Relaxed crystal structures

ScRh2Sn (I4/mmm), relaxed in r2SCAN:
{"group": "I4/mmm", "cell": {"a": 4.339, "c": 6.967}, "sites": [["Sc", "2a", 0, 0, 0], ["Rh", "4d", 0, 0.5, 0.25], ["Sn", "2b", 0, 0, 0.5]]}

TmRh2Si (Cmcm), relaxed in r2SCAN:
{"group": "Cmcm", "cell": {"a": 3.924, "b": 17.406, "c": 4.023}, "sites": [["Tm", "4c", 0, 0.0963, 0.25], ["Si", "4c", 0, 0.3236, 0.25], ["Rh", "4c", 0, 0.4549, 0.25], ["Rh", "4c", 0, 0.7493, 0.25]]}

AcRh2Ge (Cmcm), relaxed in r2SCAN:
{"group": "Cmcm", "cell": {"a": 4.237, "b": 18.421, "c": 4.214}, "sites": [["Ac", "4c", 0, 0.0969, 0.25], ["Ge", "4c", 0, 0.32, 0.25], ["Rh", "4c", 0, 0.4553, 0.25], ["Rh", "4c", 0, 0.7508, 0.25]]}

AcRh2Sn (Cmcm), relaxed in r2SCAN:
{"group": "Cmcm", "cell": {"a": 4.424, "b": 18.896, "c": 4.398}, "sites": [["Ac", "4c", 0, 0.0934, 0.25], ["Sn", "4c", 0, 0.3239, 0.25], ["Rh", "4c", 0, 0.4642, 0.25], ["Rh", "4c", 0, 0.7509, 0.25]]}

AcRh2Ge (Cmcm), no spin, relaxed in r2SCAN:
{"group": "Cmcm", "cell": {"a": 4.405, "b": 17.752, "c": 4.331}, "sites": [["Ac", "4c", 0, 0.1, 0.25], ["Rh", "4c", 0, 0.3182, 0.25], ["Rh", "4c", 0, 0.4652, 0.25], ["Ge", "4c", 0, 0.7516, 0.25]]}

AcRh2Ge2 (P4/nmm), relaxed in r2SCAN:
{"group": "P4/nmm", "origin": 2, "cell": {"a": 4.359, "c": 10.237}, "sites": [["Ac", "2c", 0.25, 0.25, 0.2453], ["Ge", "2a", 0.75, 0.25, 0], ["Rh", "2b", 0.75, 0.25, 0.5], ["Rh", "2c", 0.25, 0.25, 0.8743], ["Ge", "2c", 0.25, 0.25, 0.6246]]}

AcRh2Ge2 (I4/mmm), no spin, relaxed in r2SCAN:
{"group": "I4/mmm", "cell": {"a": 4.242, "c": 10.989}, "sites": [["Ac", "2a", 0, 0, 0], ["Rh", "4d", 0, 0.5, 0.25], ["Ge", "4e", 0, 0, 0.3655]]}

AcRh2Ge (Cmcm), relaxed in r2SCAN:
{"group": "Cmcm", "cell": {"a": 4.405, "b": 17.753, "c": 4.331}, "sites": [["Ac", "4c", 0, 0.1001, 0.25], ["Rh", "4c", 0, 0.3182, 0.25], ["Rh", "4c", 0, 0.4652, 0.25], ["Ge", "4c", 0, 0.7516, 0.25]]}
